Relaxed structures from a DFT study of C on O's site next to Si on Hf's site in HfO2 (P21/c); at a 3-fold site of O

They can include metastable forms, forms that only their symmetry keeps from distorting, and reference structures, such as a clean host or a free molecule. Many lattices were held, and may come from another functional. Learned potentials proposed many of the starting structures, and made any amorphous part.

A supercell with the defect (1 C, 31 Hf, 63 O and 1 Si atoms, charge +4), relaxed in r2SCAN:
96
Lattice="1.7293 0 -10.4475 9.3624 0 5.2101 -5.1136 -10.3633 0.0068" pbc="T T T"
C -0.321 -6.87 -9.618
Hf -2.604 -10.324 -8.804
O -0.922 -6.192 -8.745
O 4.373 -0.738 -8.734
O 1.223 -8.933 -8.027
O 1.016 -3.898 -7.951
O 1.584 -6.583 -7.83
O 1.534 -1.363 -7.711
O -1.657 -9.321 -7.224
O 3.327 -4.324 -7.012
Hf 5.054 -5.372 -6.769
Hf 5.076 -0.182 -6.782
Hf -0.005 -5.387 -6.715
Hf 2.257 -8.014 -6.259
Hf 2.184 -2.811 -6.278
Hf 7.271 -2.813 -6.335
O 3.975 -6.963 -6.051
O -1.227 -6.834 -5.998
O 3.865 -1.625 -6.049
O 0.639 -9.112 -5.369
O 0.619 -3.958 -5.329
O 5.657 -3.894 -5.347
O 6.03 -9.102 -5.215
O 1.138 -6.447 -5.142
O 6.205 -6.428 -5.137
O 1.107 -1.252 -5.101
O 6.215 -1.267 -5.132
O -2.147 -8.707 -4.481
O 8.022 -3.554 -4.479
O 2.958 -8.651 -4.379
O 2.909 -3.412 -4.402
Hf -0.463 -7.572 -4.155
Hf 9.697 -2.442 -4.159
Hf 4.666 -7.556 -4.102
Hf -0.435 -2.407 -4.142
Hf 4.621 -2.304 -4.132
Hf 1.757 -10.185 -3.704
Hf -3.374 -10.144 -3.69
Hf 1.792 -4.98 -3.699
Hf 6.689 -4.895 -3.746
O 3.516 -6.022 -3.445
O 8.591 -0.905 -3.419
O 3.459 -0.817 -3.367
O -1.723 -6.2 -3.276
O 5.272 -9.056 -2.688
O 0.194 -9.024 -2.719
O 0.168 -3.878 -2.709
O 5.255 -3.809 -2.724
O 0.681 -6.502 -2.509
O 5.797 -6.507 -2.521
O 0.715 -1.338 -2.478
O 5.777 -1.321 -2.51
O 7.634 -4.337 -1.903
O 2.471 -9.549 -1.775
O 2.485 -4.336 -1.785
O -2.594 -9.342 -1.733
Hf -0.853 -5.318 -1.588
Hf 4.225 -5.379 -1.513
Hf 4.22 -0.166 -1.515
Hf 9.302 -0.216 -1.502
Hf 1.362 -7.99 -1.155
Hf 6.431 -7.974 -1.093
Hf 1.362 -2.795 -1.074
Hf 6.458 -2.816 -1.113
O 3.064 -6.931 -0.853
O 3.062 -1.692 -0.819
O 8.166 -1.746 -0.797
O -2.332 -6.738 -0.432
O 4.857 -9.102 -0.091
O -0.215 -3.983 -0.1
O 4.872 -3.889 -0.116
O -0.275 -8.954 -0.015
O 5.353 -6.422 0.089
O 0.192 -1.316 0.129
O 5.389 -1.201 0.084
O 0.304 -6.54 0.175
O 2.017 -8.604 0.84
O 7.226 -3.522 0.758
O 2.069 -3.376 0.844
Hf 3.763 -7.54 1.042
Hf 3.816 -2.341 1.06
Si -0.445 -7.711 1.237
Hf 6.004 -4.956 1.503
Hf 0.927 -4.909 1.517
Hf 0.993 -10.234 1.55
O 2.622 -6.002 1.769
O 7.782 -0.915 1.839
O 4.387 -9.028 2.509
O 4.448 -3.834 2.493
O 4.886 -6.502 2.67
O 4.903 -1.3 2.705
O 6.77 -4.311 3.379
O 1.678 -9.564 3.488
Hf 8.494 -0.286 3.729
Hf 5.418 -7.947 3.97
O 7.282 -1.775 4.4

A supercell with the defect (1 C, 31 Hf, 63 O and 1 Si atoms, charge +4), relaxed in HSE06:
96
Lattice="1.7293 0 -10.4475 9.3624 0 5.2101 -5.1136 -10.3633 0.0068" pbc="T T T"
C -0.322 -6.867 -9.618
Hf -2.608 -10.331 -8.796
O -0.925 -6.203 -8.746
O 4.357 -0.764 -8.706
O 1.241 -8.926 -8.036
O 1.027 -3.9 -7.955
O 1.575 -6.579 -7.827
O 1.526 -1.358 -7.701
O -1.657 -9.322 -7.227
O 3.342 -4.304 -7.029
Hf 5.05 -5.374 -6.77
Hf 5.065 -0.189 -6.773
Hf -0.006 -5.385 -6.713
Hf 2.262 -8.017 -6.26
Hf 2.189 -2.812 -6.276
Hf 7.273 -2.813 -6.336
O 3.96 -6.944 -6.033
O -1.231 -6.826 -5.99
O 3.855 -1.614 -6.026
O 0.65 -9.113 -5.375
O 5.669 -3.895 -5.352
O 0.628 -3.957 -5.337
O 6.052 -9.105 -5.217
O 1.128 -6.449 -5.138
O 6.193 -6.43 -5.134
O 1.096 -1.255 -5.092
O 6.203 -1.271 -5.122
O -2.138 -8.715 -4.493
O 8.03 -3.567 -4.496
O 2.974 -8.672 -4.4
O 2.919 -3.428 -4.418
Hf -0.467 -7.572 -4.155
Hf 9.689 -2.444 -4.157
Hf 4.663 -7.555 -4.102
Hf -0.442 -2.405 -4.144
Hf 4.618 -2.305 -4.129
Hf 6.693 -4.896 -3.751
Hf 1.762 -10.185 -3.703
Hf -3.368 -10.144 -3.691
Hf 1.797 -4.982 -3.7
O 3.504 -6.041 -3.428
O 8.58 -0.923 -3.399
O 3.451 -0.83 -3.352
O -1.725 -6.203 -3.271
O 5.279 -9.058 -2.692
O 0.205 -9.025 -2.723
O 0.176 -3.881 -2.718
O 5.267 -3.812 -2.732
O 0.673 -6.499 -2.504
O 5.788 -6.505 -2.518
O 0.705 -1.338 -2.47
O 5.767 -1.319 -2.502
O 7.644 -4.327 -1.919
O 2.484 -9.53 -1.794
O 2.496 -4.318 -1.805
O -2.588 -9.334 -1.749
Hf -0.852 -5.305 -1.601
Hf 4.222 -5.38 -1.515
Hf 4.217 -0.167 -1.517
Hf 9.297 -0.214 -1.501
Hf 1.365 -7.988 -1.152
Hf 6.437 -7.975 -1.095
Hf 1.37 -2.795 -1.072
Hf 6.464 -2.819 -1.114
O 3.054 -6.914 -0.837
O 3.051 -1.674 -0.8
O 8.152 -1.727 -0.777
O -2.334 -6.74 -0.423
O 4.87 -9.101 -0.096
O -0.202 -3.984 -0.108
O 4.884 -3.887 -0.124
O -0.268 -8.945 -0.018
O 5.344 -6.423 0.092
O 0.178 -1.319 0.138
O 5.378 -1.198 0.093
O 0.313 -6.544 0.186
O 7.235 -3.537 0.739
O 2.034 -8.626 0.82
O 2.084 -3.396 0.823
Hf 3.76 -7.539 1.04
Hf 3.814 -2.338 1.062
Si -0.441 -7.704 1.235
Hf 6.009 -4.955 1.499
Hf 0.933 -4.909 1.518
Hf 0.998 -10.231 1.552
O 2.614 -6.019 1.788
O 7.767 -0.937 1.861
O 4.4 -9.029 2.504
O 4.461 -3.834 2.486
O 4.88 -6.502 2.675
O 4.892 -1.294 2.714
O 6.781 -4.295 3.36
O 1.693 -9.548 3.47
Hf 8.489 -0.293 3.729
Hf 5.422 -7.952 3.963
O 7.269 -1.76 4.42

A supercell with the defect (1 C, 31 Hf, 63 O and 1 Si atoms, charge +4), relaxed in PBEsol:
96
Lattice="1.7293 0 -10.4475 9.3624 0 5.2101 -5.1136 -10.3633 0.0068" pbc="T T T"
C -0.311 -6.864 -9.624
Hf -2.608 -10.325 -8.799
O -0.911 -6.179 -8.748
O 4.37 -0.743 -8.728
O 1.216 -8.94 -8.017
O 1.018 -3.896 -7.947
O 1.596 -6.581 -7.826
O 1.53 -1.366 -7.713
O -1.662 -9.334 -7.21
O 3.331 -4.324 -7.012
Hf 5.056 -5.376 -6.769
Hf 5.077 -0.19 -6.778
Hf 0 -5.394 -6.716
Hf 2.256 -8.021 -6.258
Hf 2.182 -2.817 -6.277
Hf 7.268 -2.818 -6.335
O 3.976 -6.966 -6.049
O -1.225 -6.843 -6.006
O 3.863 -1.631 -6.046
O 0.64 -9.115 -5.362
O 0.618 -3.961 -5.325
O 5.656 -3.896 -5.346
O 6.024 -9.107 -5.215
O 1.137 -6.447 -5.144
O 6.208 -6.429 -5.139
O 1.107 -1.25 -5.103
O 6.214 -1.267 -5.134
O -2.15 -8.699 -4.476
O 8.021 -3.549 -4.475
O 2.958 -8.649 -4.375
O 2.91 -3.413 -4.402
Hf -0.461 -7.567 -4.157
Hf 9.698 -2.436 -4.159
Hf 4.667 -7.553 -4.102
Hf -0.432 -2.401 -4.141
Hf 4.623 -2.301 -4.131
Hf 1.752 -10.181 -3.704
Hf -3.377 -10.138 -3.689
Hf 1.79 -4.976 -3.699
Hf 6.687 -4.894 -3.747
O 3.516 -6.021 -3.445
O 8.591 -0.898 -3.419
O 3.457 -0.815 -3.369
O -1.719 -6.189 -3.284
O 5.273 -9.053 -2.686
O 0.193 -9.023 -2.72
O 0.169 -3.877 -2.706
O 5.255 -3.808 -2.722
O 0.68 -6.505 -2.515
O 5.799 -6.508 -2.523
O 0.712 -1.34 -2.481
O 5.776 -1.322 -2.511
O 7.635 -4.342 -1.9
O 2.469 -9.553 -1.768
O 2.485 -4.339 -1.785
O -2.599 -9.347 -1.739
Hf -0.849 -5.321 -1.588
Hf 4.228 -5.384 -1.513
Hf 4.221 -0.171 -1.517
Hf 9.303 -0.22 -1.501
Hf 1.358 -7.991 -1.158
Hf 6.427 -7.98 -1.092
Hf 1.359 -2.8 -1.075
Hf 6.458 -2.823 -1.113
O 3.065 -6.936 -0.854
O 3.058 -1.692 -0.819
O 8.167 -1.749 -0.798
O -2.332 -6.746 -0.441
O 4.853 -9.103 -0.088
O -0.218 -3.977 -0.099
O 4.873 -3.891 -0.115
O -0.273 -8.964 -0.022
O 5.352 -6.421 0.087
O 0.192 -1.316 0.127
O 5.388 -1.203 0.082
O 0.305 -6.524 0.159
O 7.224 -3.513 0.761
O 2.072 -3.376 0.84
O 1.989 -8.573 0.857
Hf 3.762 -7.533 1.044
Hf 3.819 -2.337 1.06
Si -0.429 -7.711 1.236
Hf 0.927 -4.901 1.516
Hf 6.003 -4.95 1.502
Hf 0.987 -10.231 1.551
O 2.624 -5.994 1.768
O 7.783 -0.905 1.834
O 4.379 -9.028 2.507
O 4.449 -3.834 2.494
O 4.885 -6.504 2.665
O 4.904 -1.302 2.703
O 6.77 -4.315 3.382
O 1.675 -9.569 3.488
Hf 8.494 -0.289 3.729
Hf 5.412 -7.953 3.969
O 7.281 -1.777 4.398

A supercell with the defect (1 C, 31 Hf, 63 O and 1 Si atoms, charge +4), relaxed in RPBE:
96
Lattice="1.7293 0 -10.4475 9.3624 0 5.2101 -5.1136 -10.3633 0.0068" pbc="T T T"
C -0.289 -6.896 -9.612
Hf -2.588 -10.313 -8.811
O -0.908 -6.219 -8.738
O 1.192 -8.937 -8.012
O 1.001 -3.895 -7.948
O 1.635 -6.586 -7.843
O 1.551 -1.367 -7.727
O -1.658 -9.32 -7.213
O 3.298 -4.368 -6.974
Hf 5.056 -5.368 -6.768
Hf 5.086 -0.169 -6.795
Hf 0.001 -5.394 -6.719
Hf 2.258 -8.015 -6.262
Hf 2.181 -2.809 -6.281
Hf 7.27 -2.816 -6.332
O 4.019 -7.018 -6.096
O 3.882 -1.646 -6.09
O -1.224 -6.844 -6.008
O 0.626 -9.114 -5.36
O 0.605 -3.963 -5.32
O 5.641 -3.896 -5.338
O 6.012 -9.099 -5.206
O 1.155 -6.443 -5.159
O 6.224 -6.424 -5.138
O 6.231 -1.262 -5.144
O 1.122 -1.244 -5.115
O -2.162 -8.693 -4.464
O 8.012 -3.534 -4.448
O 2.885 -3.377 -4.371
O 2.927 -8.606 -4.334
Hf -0.461 -7.571 -4.161
Hf 9.707 -2.435 -4.165
Hf 4.669 -7.559 -4.101
Hf -0.431 -2.405 -4.144
Hf 4.624 -2.301 -4.137
Hf 1.75 -10.186 -3.706
Hf -3.383 -10.142 -3.686
Hf 1.789 -4.978 -3.702
Hf 6.689 -4.901 -3.738
O 3.542 -5.982 -3.485
O 8.614 -0.863 -3.458
O 3.472 -0.792 -3.395
O -1.722 -6.196 -3.283
O 5.263 -9.052 -2.679
O 0.178 -9.023 -2.718
O 0.152 -3.877 -2.703
O 5.241 -3.808 -2.715
O 0.692 -6.511 -2.531
O 5.807 -6.513 -2.522
O 0.723 -1.344 -2.49
O 5.79 -1.328 -2.521
O 7.621 -4.363 -1.877
O 2.433 -9.597 -1.713
O -2.614 -9.365 -1.71
O 2.455 -4.379 -1.745
Hf -0.853 -5.333 -1.576
Hf 4.223 -5.382 -1.51
Hf 4.219 -0.166 -1.515
Hf 9.304 -0.218 -1.505
Hf 1.35 -7.987 -1.166
Hf 6.419 -7.975 -1.087
Hf 1.353 -2.794 -1.078
Hf 6.455 -2.818 -1.113
O 3.088 -6.983 -0.889
O 3.082 -1.729 -0.857
O 8.198 -1.793 -0.841
O -2.313 -6.777 -0.434
O 4.828 -9.104 -0.076
O -0.232 -3.972 -0.095
O 4.856 -3.894 -0.107
O -0.291 -8.969 -0.028
O 0.298 -6.506 0.129
O 5.357 -6.421 0.089
O 0.208 -1.301 0.113
O 5.405 -1.203 0.072
O 7.203 -3.486 0.796
O 1.906 -8.487 0.934
O 2.033 -3.318 0.888
Hf 3.749 -7.536 1.052
Hf 3.814 -2.341 1.057
Si -0.393 -7.719 1.231
Hf 5.999 -4.957 1.509
Hf 0.924 -4.901 1.511
Hf 0.977 -10.241 1.551
O 2.661 -5.932 1.718
O 2.684 -0.673 1.655
O 7.818 -0.845 1.78
O 4.358 -9.023 2.517
O 4.433 -3.828 2.503
O 4.892 -6.509 2.661
O 4.917 -1.308 2.691
O 6.744 -4.353 3.419
O 1.639 -9.615 3.534
Hf 8.496 -0.275 3.729
Hf 5.415 -7.944 3.98
O 7.311 -1.813 4.354
